Relaxed surfaces of Au19PdTl9PbP16As4 (Pm)

Miller indices refer to the conventional cell with roughly a = 6.0 Å, b = 11.3 Å, c = 16.8 Å, beta = 106.3°. A slab's termination, or an adsorbate's site, needn't be the most stable one. Unless it was free, the lattice is the bulk crystal's, which may come from another functional.

A (001) slab (4 As, 19 Au, 16 P, 1 Pb, 1 Pd and 9 Tl atoms), relaxed in r2SCAN with the first 28 atoms held:
50
Lattice="5.9775 0 0 0 11.3942 0 0 0 30.5391" pbc="T T F"
P 0.097 3.349 11.619
Au 5.861 5.697 11.558
P 0.097 8.045 11.619
Au 2.309 2.859 12.273
Au 2.309 8.535 12.273
P 4.532 2.352 12.882
P 4.532 9.042 12.882
Au 4.724 0 12.964
Tl 1.566 0 13.781
Tl 2.147 5.697 13.898
Au 4.932 5.697 14.73
P 5.152 3.351 14.763
P 5.152 8.043 14.763
Au 1.396 2.872 15.409
Au 1.396 8.523 15.409
P 3.618 2.349 16.016
P 3.618 9.045 16.016
Au 3.831 0 16.087
Tl 0.654 0 16.901
Pb 1.168 5.697 17.027
Au 3.989 5.697 17.837
P 4.21 3.348 17.903
P 4.21 8.047 17.903
Au 0.472 2.859 18.486
Au 0.472 8.535 18.486
Au 2.888 0 19.21
P 2.676 2.341 19.163
P 2.676 9.053 19.163
Tl 4.129 5.697 7.569
As 1.062 3.218 8.148
As 1.062 8.176 8.148
Au 0.923 5.697 8.51
Au 3.284 2.905 9.194
Au 3.284 8.489 9.194
P 5.54 2.378 9.713
P 5.54 9.016 9.713
Au 5.652 0 9.953
Tl 2.589 0 10.113
Tl 3.022 5.697 10.747
Tl 5.711 0 20.076
Pd 3.217 5.697 20.74
Tl 0.403 5.697 20.754
P 3.211 3.368 21.028
P 3.211 8.026 21.028
Au 5.447 2.782 21.547
Au 5.447 8.612 21.547
Au 1.838 0 22.242
As 1.709 2.48 22.576
As 1.709 8.914 22.576
Tl 4.593 0 23.231

A (001) slab (4 As, 19 Au, 16 P, 1 Pb, 1 Pd and 9 Tl atoms), relaxed in r2SCAN with the first 24 atoms held:
50
Lattice="5.9775 0 0 0 11.3942 0 0 0 30.5391" pbc="T T F"
Tl 4.129 5.697 6.319
As 1.062 3.218 6.898
As 1.062 8.176 6.898
Au 0.923 5.697 7.26
Au 3.284 2.905 7.944
Au 3.284 8.489 7.944
P 5.54 2.378 8.463
P 5.54 9.016 8.463
Au 5.652 0 8.703
Tl 2.589 0 8.863
Tl 3.022 5.697 9.497
Au 5.861 5.697 10.308
P 0.097 3.349 10.369
P 0.097 8.045 10.369
Au 2.309 2.859 11.023
Au 2.309 8.535 11.023
P 4.532 2.352 11.632
P 4.532 9.042 11.632
Au 4.724 0 11.714
Tl 1.566 0 12.531
Tl 2.147 5.697 12.648
P 5.152 3.351 13.513
Au 4.932 5.697 13.48
P 5.152 8.043 13.513
Au 1.399 2.882 14.153
Au 1.399 8.512 14.153
Au 3.814 0 14.839
P 3.619 2.356 14.767
P 3.619 9.039 14.767
Tl 0.627 0 15.722
Pb 1.09 5.697 15.981
Au 3.964 5.697 16.609
P 4.184 3.344 16.655
P 4.184 8.05 16.655
Au 0.459 2.869 17.217
Au 0.459 8.525 17.217
Au 2.847 0 17.918
P 2.66 2.369 17.937
P 2.66 9.025 17.937
Tl 5.647 0 18.875
Pd 3.215 5.697 19.514
Tl 0.394 5.697 19.62
P 3.213 3.371 19.804
P 3.213 8.023 19.804
Au 5.449 2.775 20.31
Au 5.449 8.619 20.31
Au 1.84 0 20.994
As 1.709 2.477 21.344
As 1.709 8.918 21.344
Tl 4.577 0 22.037

A (001) slab (4 As, 19 Au, 16 P, 1 Pb, 1 Pd and 9 Tl atoms), relaxed in r2SCAN with the first 26 atoms held:
50
Lattice="5.9775 0 0 0 11.3942 0 0 0 30.5391" pbc="T T F"
Tl 4.593 0 6.058
As 1.709 2.48 6.713
As 1.709 8.914 6.713
Au 1.838 0 7.047
Au 5.447 2.782 7.742
Au 5.447 8.612 7.742
P 3.211 3.368 8.261
P 3.211 8.026 8.261
Tl 0.403 5.697 8.535
Pd 3.217 5.697 8.549
Tl 5.711 0 9.213
Au 2.888 0 10.079
P 2.676 2.341 10.126
P 2.676 9.053 10.126
Au 0.472 2.859 10.803
Au 0.472 8.535 10.803
P 4.21 3.348 11.386
P 4.21 8.047 11.386
Au 3.989 5.697 11.452
Pb 1.168 5.697 12.262
Tl 0.654 0 12.388
Au 3.831 0 13.202
P 3.618 2.349 13.273
P 3.618 9.045 13.273
Au 1.396 2.872 13.88
Au 1.396 8.523 13.88
P 5.148 3.344 14.535
P 5.148 8.05 14.535
Au 4.939 5.697 14.563
Tl 2.142 5.697 15.348
Tl 1.651 0 15.7
Au 4.752 0 16.337
P 4.554 2.35 16.417
P 4.554 9.044 16.417
Au 2.314 2.828 16.994
Au 2.314 8.566 16.994
P 0.112 3.323 17.692
Au 5.899 5.697 17.69
P 0.112 8.071 17.692
Tl 3.045 5.697 18.499
Tl 2.6 0 19.318
Au 5.656 0 19.359
P 5.542 2.376 19.601
P 5.542 9.019 19.601
Au 3.289 2.915 20.107
Au 3.289 8.479 20.107
Au 0.936 5.697 20.775
As 1.068 3.222 21.158
As 1.068 8.172 21.158
Tl 4.132 5.697 21.687

A (001) slab with H added as an adsorbate (8 As, 38 Au, 1 H, 32 P, 2 Pb, 2 Pd and 18 Tl atoms), relaxed in r2SCAN with the first 52 atoms held:
101
Lattice="-11.9551 0 0 -5.9775 -11.3942 0 0 0 30.5391" pbc="T T F"
Tl -7.362 0 6.058
Tl -1.384 0 6.058
As -16.223 -8.914 6.713
As -10.246 -8.914 6.713
As -10.246 -2.48 6.713
As -4.268 -2.48 6.713
Au -10.117 0 7.047
Au -4.139 0 7.047
Au -12.485 -8.612 7.742
Au -6.508 -8.612 7.742
Au -12.485 -2.782 7.742
Au -6.508 -2.782 7.742
P -14.721 -8.026 8.261
P -8.744 -8.026 8.261
P -8.744 -3.368 8.261
P -2.766 -3.368 8.261
Pd -14.716 -5.697 8.549
Tl -11.552 -5.697 8.535
Pd -8.738 -5.697 8.549
Tl -5.575 -5.697 8.535
Tl -6.244 0 9.213
Tl -0.267 0 9.213
P -15.257 -9.053 10.126
P -9.279 -9.053 10.126
P -9.279 -2.341 10.126
P -3.302 -2.341 10.126
Au -9.067 0 10.079
Au -3.089 0 10.079
Au -11.483 -8.535 10.803
Au -5.505 -8.535 10.803
Au -11.483 -2.859 10.803
Au -5.505 -2.859 10.803
P -13.723 -8.047 11.386
P -7.745 -8.047 11.386
P -7.745 -3.348 11.386
P -1.768 -3.348 11.386
Au -13.944 -5.697 11.452
Au -7.966 -5.697 11.452
Pb -10.787 -5.697 12.262
Pb -4.81 -5.697 12.262
Tl -11.301 0 12.388
Tl -5.324 0 12.388
Au -8.124 0 13.202
Au -2.146 0 13.202
P -14.315 -9.045 13.273
P -8.337 -9.045 13.273
P -8.337 -2.349 13.273
P -2.36 -2.349 13.273
Au -10.559 -8.523 13.88
Au -4.581 -8.523 13.88
Au -10.559 -2.872 13.88
Au -4.581 -2.872 13.88
P -12.785 -8.052 14.535
P -6.806 -8.046 14.526
P -12.786 -3.347 14.533
P -6.808 -3.345 14.535
Au -12.993 -5.699 14.557
Au -7.018 -5.696 14.555
Tl -3.839 -5.7 15.324
Tl -9.81 -5.686 15.354
Tl -16.303 -11.391 15.651
Tl -4.346 -0.012 15.67
Au -7.215 -0.001 16.338
Au -1.237 -0.005 16.332
P -7.418 -9.053 16.401
P -13.393 -9.047 16.417
P -7.407 -2.351 16.418
P -1.432 -2.352 16.414
Au -15.632 -8.562 16.991
Au -9.654 -8.57 16.969
Au -9.647 -2.826 17.001
Au -3.671 -2.836 16.995
P -11.848 -8.065 17.679
P -5.884 -8.065 17.662
Au -12.04 -5.697 17.684
Au -6.08 -5.698 17.69
P -11.852 -3.329 17.688
P -5.875 -3.329 17.698
Tl -14.888 -5.676 18.428
Tl -8.928 -5.732 18.498
Tl -9.372 -0.068 19.133
Tl -9.374 -11.391 19.208
Au -6.304 -0.003 19.345
Au -0.344 -0.03 19.336
P -6.512 -9.065 19.529
P -12.345 -9.035 19.593
P -12.416 -2.39 19.598
P -6.444 -2.362 19.597
Au -14.577 -8.55 20.065
Au -8.716 -8.473 20.11
Au -8.699 -2.9 20.104
Au -2.723 -2.889 20.116
As -4.889 -8.013 20.826
Au -11.037 -5.695 20.8
Au -5.134 -5.554 20.839
As -10.908 -8.164 21.19
As -10.917 -3.213 21.166
As -4.951 -3.125 21.202
Tl -13.816 -5.494 21.636
Tl -7.962 -5.449 21.715
H -5.219 -8.646 22.158
